Relaxed structures from a DFT study of gaseous NiClBr; name: bromochloronickel

They can include metastable forms and fragments. An ion may have rearranged or come apart. Learned potentials proposed many of the starting structures.

The neutral form of NiClBr (1 Br, 1 Cl and 1 Ni atoms, triplet), relaxed in ωB97X-D3(BJ):
3
pbc="F F F"
Ni -0.021 0.024 0.029
Cl -0.975 1.186 1.45
Br 0.995 -1.21 -1.479

The cation of NiClBr (1 Br, 1 Cl and 1 Ni atoms, charge +1, quartet), relaxed in ωB97X-D3(BJ):
3
pbc="F F F"
Ni -0.054 0.061 0.065
Cl -0.993 1.201 1.45
Br 1.047 -1.262 -1.516

The anion of NiClBr (1 Br, 1 Cl and 1 Ni atoms, charge -1, doublet), relaxed in ωB97X-D3(BJ):
3
pbc="F F F"
Ni -0.002 0.012 0.044
Cl -0.413 0.991 1.924
Br 0.415 -1.004 -1.968
